Relaxed point defects in Sc2MoO6 (P321)

Each is one defect in a periodic cell, named by the atoms that it adds and removes. Nearby atoms may have rearranged, and its site needn't be the most stable one. Unless it was free, the lattice is the bulk crystal's, which may come from another functional.

Mo in place of one O atom (Mo10O53Sc18, charge +5, atomic moments summing to 0.9 μB), loosely relaxed in r2SCAN:
81
Lattice="8.7167 0 -4.7699 -4.3583 7.5488 -4.7699 4.3583 7.5488 4.7699" pbc="T T T"
Sc 5.583 9.722 -7.258
Sc 1.784 7.485 -7.176
Sc 5.646 5.321 -7.022
O 4.324 4.081 -6.07
O 0.191 6.6 -6.102
O 1.386 9.302 -6.137
O 7.259 9.351 -6.147
O 5.74 11.653 -6.08
O 7.414 4.359 -5.921
O 3.128 6.584 -5.909
O 5.856 6.971 -5.771
O 4.2 9.154 -5.835
Sc 2.825 4.697 -4.828
Mo 4.319 7.546 -4.834
Sc -1.071 7.646 -4.847
Sc 2.706 10.264 -4.759
Sc 7.082 2.586 -4.726
Sc 7.235 12.286 -4.688
Mo 8.667 5.299 -4.648
Sc 7.409 8.071 -4.64
O 2.995 8.459 -3.768
O 4.136 5.979 -3.742
O -2.844 8.168 -3.733
O 8.669 13.467 -3.68
O 7.552 0.886 -3.631
O 5.68 8.21 -3.606
O 5.625 3.506 -3.537
O 8.634 3.573 -3.531
O 1.409 5.805 -3.462
O 7.335 6.014 -3.511
O 7.289 10.509 -3.529
O 1.189 11.047 -3.53
O 4.281 10.989 -3.472
O 5.784 13.276 -3.477
O 2.873 3.149 -3.409
O 0.178 8.476 -3.409
O 9.031 8.464 -3.371
O -1.297 5.851 -3.348
Mo 0.082 4.884 -2.749
Mo 4.442 2.5 -2.515
Sc 5.581 5.42 -2.459
Mo -0.057 10.129 -2.474
Mo 8.705 10.04 -2.377
Mo 4.344 12.564 -2.419
Sc 1.287 12.903 -2.415
Sc 1.366 2.08 -2.303
Sc 1.838 7.671 -2.334
Sc 5.583 9.792 -2.316
Sc 10.697 7.733 -2.222
Mo 8.741 5.015 -2.012
O 4.446 4.11 -1.381
O 3.06 1.748 -1.282
O 7.184 4.386 -1.35
O 8.997 6.658 -1.343
O 1.289 9.326 -1.298
O 7.37 9.257 -1.278
O -0.013 11.633 -1.321
O 5.624 11.642 -1.308
O 2.89 11.955 -1.328
O 1.207 4.233 -1.234
O 10.085 9.305 -1.205
O -0.224 1.484 -1.114
O 3.058 6.562 -1.081
O 4.057 9.06 -1.136
O 1.493 14.489 -1.103
O 11.827 6.547 -0.999
O 0.251 6.726 -0.955
O 5.774 6.899 -1.037
Sc 3.059 4.649 -0.147
Sc 2.582 10.302 -0.097
Mo 4.294 7.547 -0.025
Sc 7.482 7.577 0.018
Mo 0.077 15.023 0.015
O 3.059 8.512 1.042
O 4.07 5.991 1.108
O 5.764 8.191 1.059
O 4.367 10.91 1.175
O 2.841 3.147 1.256
O 7.379 5.874 1.277
O 8.922 8.495 1.253
O 1.32 11.018 1.413

Mo in place of one O atom (Mo10O53Sc18, charge +7, atomic moments summing to 0.9 μB), loosely relaxed in r2SCAN:
81
Lattice="8.7167 0 -4.7699 -4.3583 7.5488 -4.7699 4.3583 7.5488 4.7699" pbc="T T T"
Sc 1.771 7.594 -7.166
Sc 5.68 5.291 -7.063
Sc 5.71 9.845 -7.044
O 0.217 6.639 -6.126
O 1.362 9.369 -6.144
O 4.251 4.082 -6
O 7.27 4.429 -6.037
O 7.426 9.207 -6.001
O 5.713 11.693 -6.048
O 3.038 6.607 -5.856
O 4.133 9.149 -5.879
O 5.727 6.882 -5.792
Mo 4.24 7.612 -4.879
Sc 7.297 2.807 -4.756
Sc -1.005 7.662 -4.826
Sc 7.289 12.229 -4.795
Sc 2.64 4.746 -4.75
Sc 7.337 7.579 -4.702
Sc 2.618 10.375 -4.713
Mo -4.177 7.495 -4.637
O 7.441 0.818 -3.823
O -2.849 8.281 -3.678
O 3.064 8.612 -3.74
O 8.656 13.506 -3.67
O 5.661 3.547 -3.572
O 3.886 6.127 -3.58
O 5.684 8.097 -3.636
O 2.874 3.105 -3.456
O 1.26 5.66 -3.509
O 9.111 8.289 -3.505
O 7.37 10.615 -3.48
O 4.285 11.06 -3.53
O 5.798 13.359 -3.531
O 8.762 3.498 -3.385
O -1.345 5.893 -3.388
O 7.497 5.91 -3.403
O 0.339 8.444 -3.413
O 1.214 11.053 -3.37
O -1.341 10.649 -3.259
O 10.02 10.923 -3.298
Sc 1.999 7.343 -2.667
Mo 4.453 2.603 -2.566
Mo -0.102 4.799 -2.552
Sc 5.57 5.475 -2.594
Sc 5.692 9.869 -2.579
Mo 4.446 12.632 -2.486
Sc 1.33 2.068 -2.263
Mo 0.099 9.926 -2.296
Mo 8.648 5.007 -2.202
Mo 8.724 10.111 -2.188
Sc 1.37 12.866 -2.138
Sc 10.909 7.704 -1.826
O 4.438 4.212 -1.433
O 7.391 9.075 -1.417
O 5.645 11.64 -1.396
O 1.157 3.983 -1.348
O 9.108 6.608 -1.297
O 2.954 12.029 -1.263
O 7.261 4.488 -1.243
O 1.527 8.953 -1.207
O 3.034 2.032 -1.092
O 0.266 6.616 -1.142
O 4.24 9.301 -1.113
O 10.074 9.381 -1.096
O 1.629 14.654 -1.084
O 5.746 6.811 -1.035
O 0.344 11.36 -1.022
O 3.058 6.644 -0.89
Sc 2.838 4.049 -0.259
Mo 4.495 7.838 -0.204
Sc 2.481 10.478 -0.12
Sc 7.633 7.423 -0.005
Mo 1.464 7.172 0.19
O 3.018 8.175 1.042
O 5.764 8.147 1.062
O 1.632 5.73 1.213
O 7.327 5.86 1.333
O 8.819 8.506 1.328
O 4.182 10.84 1.272
O 3.53 6.324 3.54
O 4.036 8.939 3.578

Mo in place of one Sc atom (Mo10O54Sc17, charge +3), loosely relaxed in r2SCAN:
81
Lattice="8.7167 0 -4.7699 -4.3583 7.5488 -4.7699 4.3583 7.5488 4.7699" pbc="T T T"
Sc 5.571 5.254 -7.287
Sc 1.778 7.543 -7.153
Sc 5.541 9.72 -7.13
O 4.298 4.109 -6.091
O 0.145 6.599 -6.084
O 7.362 9.196 -6.117
O 1.392 9.323 -6.059
O 5.642 11.601 -6.116
O 7.247 4.415 -6.043
O 5.832 6.846 -5.896
O 3.04 6.652 -5.781
O 4.166 9.08 -5.728
Mo 4.495 7.423 -4.851
Sc 2.757 4.775 -4.756
Sc -1.163 7.591 -4.786
Sc 2.769 10.377 -4.776
Sc 7.086 2.696 -4.724
Sc 7.646 7.568 -4.743
Sc 7.059 12.327 -4.747
O 7.433 0.903 -3.708
O 4.263 5.94 -3.736
O -2.932 8.185 -3.716
O 5.759 8.19 -3.707
O 8.508 13.52 -3.72
O 8.665 3.425 -3.479
O -1.327 5.887 -3.465
O 7.402 5.871 -3.476
O 2.932 8.345 -3.549
O 8.909 8.491 -3.455
O 7.279 10.687 -3.458
O 5.711 13.337 -3.472
O 2.923 3.192 -3.436
O 5.647 3.456 -3.445
O 1.441 6.002 -3.401
O 0.201 8.425 -3.421
O 1.263 10.924 -3.432
O 4.297 10.977 -3.448
Mo -0.143 10.11 -2.46
Mo 4.392 2.527 -2.371
Mo 8.756 5.013 -2.431
Sc 5.699 5.306 -2.373
Sc 10.507 7.546 -2.397
Mo 1.804 7.562 -2.401
Sc 5.651 9.805 -2.403
Mo 4.347 12.579 -2.35
Sc 1.291 12.836 -2.401
Sc 1.349 2.354 -2.315
Mo -0.147 5.012 -2.334
Mo 8.689 10.037 -2.336
O 1.424 9.116 -1.36
O 3.017 1.726 -1.277
O 4.318 4.138 -1.304
O 1.291 4.207 -1.346
O 7.289 4.396 -1.318
O 8.934 6.58 -1.323
O 0.186 6.671 -1.341
O 7.382 9.21 -1.29
O 10.11 9.305 -1.301
O -0.038 11.565 -1.306
O 5.636 11.658 -1.309
O 2.884 11.918 -1.316
O 2.916 6.768 -1.198
O -0.15 1.577 -1.084
O 11.818 6.594 -1.111
O 5.776 6.916 -1.059
O 1.448 14.412 -1.072
O 4.266 9.156 -1.019
Sc 2.771 4.848 -0.068
Sc 7.667 7.471 0.003
Sc 2.707 10.287 -0.027
Mo 4.525 7.672 0.107
O 4.214 6.014 0.972
O 3.073 8.457 1.033
O 5.868 8.264 1.131
O 2.868 3.135 1.248
O 1.411 5.776 1.28
O 7.338 5.842 1.302
O 8.883 8.504 1.326
O 1.296 10.98 1.312
O 4.336 11.075 1.308
Mo 4.363 7.543 4.708

Sc in place of one Mo atom (Mo17O108Sc37, charge -3), relaxed in r2SCAN:
162
Lattice="8.7167 0 -9.5398 -4.3583 7.5488 -9.5398 4.3583 7.5488 9.5398" pbc="T T T"
Sc 4.358 7.549 -19.071
O 3.052 6.646 -15.344
O 5.793 6.87 -15.345
O 4.229 9.132 -15.344
Mo 4.358 7.549 -14.312
O 4.206 5.972 -13.227
O 5.8 8.206 -13.227
O 3.068 8.469 -13.227
Sc 5.642 5.299 -11.916
Sc 1.768 7.562 -11.916
Sc 5.665 9.786 -11.916
O 7.27 4.418 -10.85
O 0.19 6.593 -10.85
O 5.614 11.637 -10.85
O 4.297 4.099 -10.846
O 7.377 9.221 -10.846
O 1.401 9.327 -10.846
O 3.061 6.64 -10.59
O 5.794 6.881 -10.591
O 4.219 9.127 -10.59
Sc 7.159 2.689 -9.533
Sc 2.749 4.771 -9.532
Mo 4.358 7.549 -9.528
Sc 7.569 7.545 -9.533
Sc -1.252 7.554 -9.533
Sc 2.756 10.332 -9.533
Sc 7.167 12.405 -9.533
O 4.213 5.972 -8.465
O 5.797 8.212 -8.466
O 3.065 8.464 -8.465
O 7.345 1.044 -8.389
O -2.769 8.216 -8.39
O 8.498 13.388 -8.389
O 2.904 3.166 -8.212
O 5.613 3.461 -8.211
O 8.709 3.484 -8.245
O -1.337 5.814 -8.246
O 1.398 5.773 -8.217
O 7.377 5.873 -8.217
O 0.191 8.507 -8.211
O 8.882 8.481 -8.213
O 7.271 10.68 -8.211
O 1.29 11 -8.212
O 4.301 11.001 -8.217
O 5.703 13.349 -8.245
Sc 5.664 5.305 -7.15
Sc 1.762 7.54 -7.15
Sc 5.649 9.802 -7.15
Mo 4.375 2.526 -7.144
Mo -0.031 5.024 -7.15
Mo 8.74 5.011 -7.149
Mo 0 10.046 -7.144
Mo 8.699 10.075 -7.144
Mo 4.366 12.613 -7.149
O 5.74 1.771 -6.055
O 1.279 4.1 -6.071
O 4.305 4.113 -6.061
O 10.004 4.114 -6.069
O -1.44 4.377 -6.069
O 7.274 4.375 -6.085
O 0.152 6.611 -6.085
O 8.885 6.607 -6.071
O -1.336 9.242 -6.055
O 7.361 9.22 -6.061
O 1.409 9.314 -6.061
O 8.672 11.635 -6.055
O 5.649 11.661 -6.085
O 2.911 11.941 -6.071
O 4.51 14.156 -6.069
O 3.005 1.703 -6.047
O 10.098 9.3 -6.047
O -0.028 11.644 -6.047
O 3.062 6.642 -5.821
O 5.791 6.88 -5.821
O 4.221 9.125 -5.821
Sc 2.738 4.783 -4.764
Mo 4.358 7.549 -4.754
Sc 7.564 7.529 -4.764
Sc 2.773 10.336 -4.764
Sc 7.122 2.771 -4.75
Sc -1.162 7.545 -4.75
Sc 7.115 12.332 -4.75
O 4.204 5.973 -3.693
O 5.8 8.203 -3.694
O 3.071 8.47 -3.693
O 8.673 3.444 -3.464
O -0.046 3.455 -3.464
O 5.643 3.451 -3.456
O 1.383 5.793 -3.476
O 7.366 5.85 -3.476
O 10.106 5.781 -3.464
O -1.355 5.865 -3.464
O 0.166 8.485 -3.456
O 7.265 10.712 -3.456
O 4.325 11.004 -3.476
O 5.756 13.338 -3.463
O 3.015 13.41 -3.464
O 4.512 0.942 -3.44
O 2.92 3.174 -3.448
O 8.866 8.492 -3.449
O -1.441 10.719 -3.44
O 1.288 10.982 -3.449
O 10.003 10.986 -3.44
Mo 4.334 2.53 -2.377
Mo -0.017 5.011 -2.377
Mo 8.743 5.03 -2.377
Sc 5.673 5.303 -2.391
Sc 1.755 7.534 -2.391
Sc 5.646 9.811 -2.391
Mo 8.717 10.038 -2.377
Mo 0.024 10.08 -2.377
Mo 4.348 12.606 -2.377
Sc 1.243 2.203 -2.309
Sc 10.545 7.524 -2.309
Sc 1.286 12.92 -2.309
O 3.026 1.739 -1.277
O 1.297 4.13 -1.317
O 4.324 4.119 -1.298
O 7.266 4.386 -1.312
O 0.165 6.612 -1.313
O 8.849 6.608 -1.317
O 7.345 9.235 -1.298
O 1.405 9.293 -1.298
O 10.055 9.301 -1.276
O -0.007 11.607 -1.277
O 5.644 11.649 -1.312
O 2.928 11.909 -1.316
O -0.226 1.706 -1.14
O 11.71 6.501 -1.14
O 3.064 6.637 -1.057
O 5.795 6.885 -1.058
O 4.215 9.126 -1.057
O 1.59 14.441 -1.14
Sc 2.765 4.788 0.008
Mo 4.358 7.549 0.008
Sc 7.546 7.55 0.008
Sc 2.763 10.309 0.008
O 4.221 5.972 1.068
O 5.792 8.219 1.068
O 3.061 8.456 1.068
O 2.934 3.193 1.337
O 1.403 5.798 1.313
O 7.352 5.866 1.312
O 8.844 8.494 1.336
O 1.297 10.961 1.336
O 4.319 10.983 1.313
Sc 1.296 2.179 2.333
Sc 10.54 7.582 2.333
Sc 1.238 12.887 2.333
Sc 5.653 5.294 2.409
Sc 1.757 7.556 2.409
Sc 5.664 9.798 2.41
O 3.074 6.619 3.697
O 5.805 6.902 3.696
O 4.195 9.126 3.697
Sc 2.778 4.778 4.769
Mo 4.358 7.549 4.78
Sc 7.548 7.566 4.769
Sc 2.747 10.304 4.769
O 4.235 5.968 5.817
O 5.789 8.233 5.817
O 3.051 8.446 5.817
